Relaxed surfaces of Mg4CsB3N6 (P-1)

Miller indices refer to the conventional cell with roughly a = 5.4 Å, b = 5.4 Å, c = 17.3 Å, alpha = 93.8°, beta = 93.8°, gamma = 62.6°. A slab's termination, or an adsorbate's site, needn't be the most stable one. Unless it was free, the lattice is the bulk crystal's, which may come from another functional.

A (001) slab (6 B, 2 Cs, 8 Mg and 12 N atoms), relaxed in r2SCAN:
28
Lattice="5.3601 0 0 2.5051 4.8251 0 0 0 31.5478" pbc="T T F"
Cs 4.81 2.835 8.194
B 0.875 0.422 9.607
N 1.947 1.215 9.556
N 7.669 4.456 9.551
Mg 3.556 0.423 10.493
Mg 2.13 2.837 10.866
N 3.791 1.974 11.844
N 5.831 3.699 11.847
B 4.811 2.837 11.889
Mg 3.561 0.424 13.262
B 0.881 0.423 14.639
N 2.122 0.911 14.663
N 7.505 4.759 14.662
Mg 2.134 2.835 15.417
Mg 3.561 0.422 16.131
N 3.573 2.346 16.885
B 4.814 2.834 16.909
N 6.055 3.323 16.885
Mg 2.134 2.833 18.286
B 0.884 0.42 19.659
N 1.904 1.282 19.704
N 2.369 4.383 19.701
Mg 3.565 0.42 20.682
Mg 2.139 2.834 21.055
B 4.82 2.834 21.941
N 3.748 2.042 21.991
N 5.892 3.626 21.997
Cs 0.885 0.422 23.354

A (011) slab (18 B, 6 Cs, 24 Mg and 36 N atoms), relaxed in r2SCAN with the first 34 atoms held:
84
Lattice="5.3601 0 0 -1.77 18.1044 0 0 0 30.1795" pbc="T T F"
Mg 0.358 0.223 12.414
N 4.284 1.712 12.456
N 2.77 9.599 12.814
N 0.121 14.485 12.778
N 0.376 4.268 13.136
Mg 4.303 5.756 13.178
Mg -1.452 15.686 13.245
B 1.196 14.841 13.488
B 1.617 4.444 13.592
Cs 0.141 11.328 13.905
Mg 4.295 3.024 14.052
N 2.858 4.574 14.064
N 4.542 7.568 14.234
N 2.264 15.08 14.244
N -1.188 17.434 14.321
Mg 2.907 8.793 14.76
B 0.204 7.815 15.058
B -0.169 17.764 15.121
Mg 2.489 16.786 15.419
N 1.223 8.145 15.859
N 3.132 10.499 15.936
N 0.854 18.012 15.945
N 4.307 2.901 16.116
Mg 2.87 4.451 16.127
Cs -0.106 14.252 16.275
B 0.188 3.031 16.587
B 4.2 10.739 16.692
Mg 1.487 9.894 16.935
Mg 2.863 1.718 17.001
N 1.429 3.207 17.044
N -0.085 11.094 17.402
N 2.626 15.98 17.365
N 2.881 5.763 17.723
Mg 1.448 7.251 17.766
N 2.752 13.057 8.334
Cs 0.575 11.04 8.451
N 3.244 2.758 8.721
Mg 1.46 14.515 8.684
B 3.913 13.527 8.78
Mg 1.933 4.23 8.979
B 4.511 2.875 9.064
N -0.302 13.879 9.384
N 0.424 2.99 9.48
Mg 1.93 1.542 9.586
N 2.098 6.054 9.705
N 1.573 16.15 9.845
B 3.158 6.31 10.47
Mg 0.638 7.108 10.529
B 2.635 16.394 10.597
Mg -0.061 15.374 10.811
N 4.182 6.611 11.277
N 0.676 8.984 11.268
N 3.709 16.58 11.387
Cs 2.81 12.728 11.542
N 1.792 1.421 11.592
Mg 0.344 2.928 11.564
B 3.037 1.535 12.044
B 1.754 9.264 12.016
Mg 4.346 8.449 12.298
Mg 1.049 17.13 17.881
B 4.128 5.939 18.135
B 3.642 16.315 18.163
Mg 1.461 4.546 18.615
N 0.013 6.054 18.587
Cs 2.586 12.851 18.638
N 1.687 9 18.792
N 2.983 0.864 18.902
N -0.641 16.596 18.912
Mg 0.096 10.206 19.368
B 2.761 9.185 19.583
Mg 1.167 0.367 19.65
B 4.008 1.165 19.71
N 3.822 9.429 20.334
N 5.067 1.42 20.475
Mg -0.125 5.932 20.593
N 1.382 4.485 20.699
N 0.337 11.701 20.795
B 2.654 4.6 21.115
Mg -0.128 3.245 21.201
B 1.482 12.053 21.4
N 3.922 4.717 21.458
Mg 3.935 11.064 21.496
Cs -0.54 14.54 21.728
N 2.643 12.522 21.845

A (104) slab (24 B, 8 Cs, 32 Mg and 48 N atoms), relaxed in r2SCAN with the first 50 atoms held:
112
Lattice="5.4367 0 0 -0.202 26.1086 0 0 0 28.9994" pbc="T T F"
B 0.183 25.774 12.244
N 2.247 7.258 12.303
B 1.798 2.979 12.362
Mg 2.014 9.355 12.415
N 3.727 10.512 12.406
Mg 3.484 12.563 12.469
N 1.375 25.251 12.545
N 3.034 2.554 12.647
Mg 4.923 15.941 12.694
Cs 4.03 23.112 12.684
B 3.252 6.582 12.862
B 4.733 9.867 13.001
Mg 3.061 0.508 13.169
N 4.95 13.895 13.216
Cs 3.753 19.446 13.179
N 0.97 17.307 13.318
Mg 4.501 3.887 13.394
Mg 0.534 7.094 13.448
N 4.258 5.937 13.457
B 0.749 13.471 13.501
N 0.301 9.191 13.56
B 2.163 16.784 13.619
N 1.984 13.1 13.853
N 3.359 16.35 14.008
Mg 3.44 14.405 14.537
Mg 1.375 24.576 14.463
N 1.457 22.631 14.992
N 2.831 25.881 15.147
N 4.716 3.681 15.44
B 2.653 22.197 15.38
N 0.76 6.935 15.543
B 4.066 25.51 15.498
Mg 4.484 5.778 15.552
Mg 0.517 8.986 15.605
N 3.845 21.674 15.682
Mg 1.957 12.364 15.831
Cs 1.063 19.535 15.821
N -0.135 25.086 15.783
B 0.285 3.005 15.999
B 1.766 6.291 16.137
Cs 0.786 15.869 16.315
Mg -0.108 23.04 16.305
N 1.984 10.318 16.353
Mg 1.534 0.31 16.531
N 3.44 13.73 16.454
N 1.291 2.361 16.593
Mg 3.004 3.518 16.584
B 3.219 9.894 16.638
N 2.771 5.615 16.696
B 4.633 13.207 16.756
Cs 0.005 2.775 6.694
Mg 2.338 5.466 8.442
N 2.118 3.477 8.501
B 3.289 3.054 9.002
N 3.628 6.757 9.055
B 4.888 6.417 9.236
N 5.254 10.874 9.293
N 4.496 2.661 9.402
N 0.718 6.007 9.435
N 1.22 14.149 9.437
Mg 5.162 12.82 9.548
Mg 1.08 16.057 9.724
B 0.82 10.161 9.77
Cs 2.412 25.284 9.795
B 2.288 13.505 9.918
Mg 0.585 3.988 10.006
Mg 2.47 19.813 9.95
N 2.425 17.623 10.105
N 3.944 21.054 10.138
Mg 2.104 7.464 10.252
N 1.842 9.479 10.317
Mg 3.525 10.641 10.29
N 3.318 12.822 10.418
B 3.665 17.179 10.378
B 5.118 20.566 10.503
N 4.892 16.787 10.73
N 0.819 20.059 11.022
Mg 4.557 2.01 11.326
Mg 0.876 18.129 11.467
N 4.607 0.06 11.859
N 0.561 3.333 11.991
N 4.456 9.539 17.008
N 0.41 12.813 17.14
Mg 3.939 20.852 17.532
Mg 0.461 10.863 17.674
N 3.997 18.921 17.977
N -0.076 22.194 18.27
B 5.134 18.415 18.496
N 1.7 0.05 18.582
B 1.15 21.802 18.621
Mg 1.493 2.231 18.71
N 3.176 3.393 18.683
Mg 2.914 5.408 18.747
N 0.872 17.927 18.861
N 2.391 21.358 18.894
Mg 4.432 8.884 18.993
Mg 2.346 19.168 19.049
B 2.528 25.476 19.082
B 4.198 2.711 19.229
Cs 2.403 13.696 19.205
Mg 3.736 22.924 19.275
Mg 5.293 0.052 19.452
N 4.299 6.865 19.565
N 0.522 10.211 19.598
N 3.596 24.832 19.563
N 5.201 1.999 19.706
B 0.13 6.455 19.763
N 1.389 6.115 19.944
B 1.728 9.818 19.998
N 2.9 9.395 20.499
Mg 2.679 7.406 20.557
Cs 5.013 10.097 22.306

A (110) slab (18 B, 6 Cs, 24 Mg and 36 N atoms), relaxed in r2SCAN with the first 34 atoms held:
84
Lattice="5.6065 0 0 -0.1224 17.2651 0 0 0 30.1263" pbc="T T F"
Mg 4.251 11.654 12.441
Mg 1.436 14.047 12.582
Mg 4.23 16.196 12.738
Mg 1.426 16.909 12.789
Mg 4.343 1.793 12.945
Mg 1.528 4.187 13.086
Mg 4.339 4.558 13.111
N -0.054 10.32 13.372
N 2.661 12.579 13.474
N 0.274 15.37 13.666
N 3.198 0.321 13.835
N 5.551 3.154 14.029
N 2.836 5.48 14.122
Cs 2.906 8.816 14.446
B 0.085 10.224 14.692
B 2.881 12.497 14.79
B 0.062 15.242 14.977
B 2.987 0.242 15.15
B 0.168 2.987 15.336
B 2.964 5.26 15.435
Cs 0.144 6.668 15.68
N 0.214 10.005 16.004
N 3.105 12.33 16.098
N 5.458 15.163 16.292
N 2.775 0.114 16.461
N 0.388 2.905 16.652
N 3.103 5.164 16.754
Mg 4.317 10.926 17.016
Mg 1.521 11.297 17.04
Mg 4.313 13.691 17.181
Mg 1.501 15.84 17.337
Mg 4.303 16.553 17.389
Mg 1.614 1.437 17.544
Mg 4.405 3.83 17.686
Cs 2.826 12.911 8.916
Mg 2.634 1.114 9.175
Mg 5.507 3.102 9.177
Mg 5.201 16.247 9.168
N 0.598 1.107 9.343
N 3.212 16.536 9.25
N 0.724 4.947 9.416
Mg 2.129 6.357 9.418
N 0.045 14.367 9.383
N 3.536 2.877 9.454
N 2.569 8.147 9.893
B 0.075 13.57 10.428
B 2.854 16.007 10.422
B 2.716 9.298 10.545
B 0.272 0.878 10.627
B 3.283 3.105 10.748
B 0.422 5.101 10.727
Cs 5.387 8.229 11.228
N 2.917 10.395 11.302
N 0.2 12.738 11.496
N 2.577 15.552 11.655
N 5.523 0.489 11.845
N 0.204 5.318 12.009
N 3.097 3.228 12.068
Mg 1.417 11.288 12.314
Mg 1.632 4.196 17.812
N 2.845 10.166 18.118
N -0.048 12.256 18.058
N 3.133 14.995 18.281
N 0.35 17.197 18.471
N 2.85 2.746 18.631
N 0.132 5.089 18.824
Cs 3.268 7.255 18.898
B 2.627 10.383 19.4
B 5.373 12.379 19.379
B 2.778 14.606 19.499
B 0.334 6.186 19.581
B 2.974 1.915 19.699
B 0.073 16.743 19.704
N 0.481 7.337 20.234
N 3.004 1.117 20.743
Mg 0.92 9.127 20.708
N 2.325 10.537 20.71
N 5.12 12.607 20.672
N 2.452 14.377 20.784
Mg 3.148 12.382 20.949
N 5.322 16.213 20.876
Mg 0.416 14.37 20.951
Mg 3.333 16.502 20.958
Cs 0.224 2.573 21.21

A (011) slab (18 B, 6 Cs, 24 Mg and 36 N atoms), relaxed in r2SCAN with the first 44 atoms held:
84
Lattice="5.3601 0 0 -1.77 18.1044 0 0 0 31.8545" pbc="T T F"
Cs 0.141 11.328 12.449
Mg 4.295 3.024 12.596
N 2.858 4.574 12.607
N 4.542 7.568 12.778
N 2.264 15.08 12.788
N -1.188 17.434 12.864
Mg 2.907 8.793 13.304
B 0.204 7.815 13.602
B -0.169 17.764 13.665
Mg 2.489 16.786 13.963
N 1.223 8.145 14.402
N 3.132 10.499 14.479
N 0.854 18.012 14.489
N 4.307 2.901 14.659
Mg 2.87 4.451 14.671
Cs -0.106 14.252 14.818
B 0.188 3.031 15.131
B 4.2 10.739 15.235
Mg 2.863 1.718 15.545
Mg 1.487 9.894 15.478
N 1.429 3.207 15.587
N -0.085 11.094 15.945
N 2.626 15.98 15.909
N 2.881 5.763 16.267
Mg 1.448 7.251 16.309
Mg 1.053 17.181 16.376
B 3.701 16.336 16.619
B 4.122 5.939 16.723
Cs 2.646 12.823 17.036
Mg 1.44 4.519 17.184
N 0.003 6.069 17.195
N 1.687 9.063 17.365
N -0.591 16.575 17.375
N 3.087 0.825 17.452
Mg 0.052 10.288 17.892
B 2.709 9.31 18.19
B 4.106 1.154 18.252
Mg 1.404 0.176 18.551
N 3.728 9.64 18.99
N 5.129 1.402 19.077
N 0.277 11.994 19.067
N 1.452 4.396 19.247
Mg 0.015 5.946 19.258
Cs 2.4 15.747 19.406
N 1.819 5.302 9.024
Mg 0.545 6.818 9.207
B 2.952 5.869 9.419
N 4.042 6.495 9.897
N 0.678 8.737 9.868
Mg 1.16 3.63 9.953
Cs 2.828 12.554 10.026
N 1.663 1.706 10.136
B 1.728 9.15 10.575
B 2.86 1.574 10.717
Mg 4.275 8.361 10.799
Mg 0.406 0.725 11.301
N 2.745 9.61 11.327
N 3.998 1.466 11.384
N 0.082 14.287 11.449
N 0.356 4.283 11.786
Mg 4.299 5.756 11.835
B 1.195 14.731 12.047
Mg -1.324 15.58 11.975
B 1.584 4.469 12.26
B 2.727 4.501 19.595
B 1.345 12.344 19.808
Mg 3.865 11.495 19.879
Mg 0.011 3.214 20.019
N 3.954 4.687 20.068
N 2.459 12.787 20.405
N 0.313 7.504 20.471
N -0.205 17.464 20.527
Mg 3.904 8.245 20.553
Mg 0.036 0.609 21.056
B 1.45 7.396 21.137
B 0.812 17.924 21.28
N 2.647 7.264 21.719
Cs -0.288 14.52 21.828
Mg 3.15 5.34 21.901
N 3.632 0.233 21.986
N 0.268 2.475 21.958
B 1.358 3.1 22.435
Mg 3.766 2.152 22.647
N 2.491 3.668 22.831
